Relaxed structures: Au3In with Ni on 7 of 18 Au sites

The cell and atoms relaxed within their starting symmetry. The learned potential PET-MAD chose the sites of any additives.

The crystal (Au11In6Ni7), relaxed in r2SCAN:
24
Lattice="6.6215 0.1319 -0.2279 3.1548 6.7435 -0.0486 0.2967 1.5127 8.7622" pbc="T T T"
Ni 4.062 5.149 0.101
In 5.965 3.259 0.304
Au 2.229 3.166 0.459
Au 4.198 1.145 1.069
Au 0.802 0.828 1.579
In 8.819 5.596 1.815
Au 5.961 5.582 1.92
Au 4.23 3.477 2.658
Au 7.408 3.201 2.991
Ni 5.629 1.25 3.547
In 2.9 1.169 3.724
Au 4.035 5.97 4.141
Au 7.615 5.709 4.425
In 5.676 3.565 5.157
Au 2.81 3.464 5.318
Ni 0.883 1.525 5.552
Ni 4.449 1.321 5.909
Au 5.724 6.217 6.522
In 2.827 6.126 6.726
Ni 7.605 4.301 6.845
Ni 4.36 4.02 7.413
Au 6.257 2.106 7.667
In 2.54 2.038 7.782
Ni 7.584 6.985 8.301
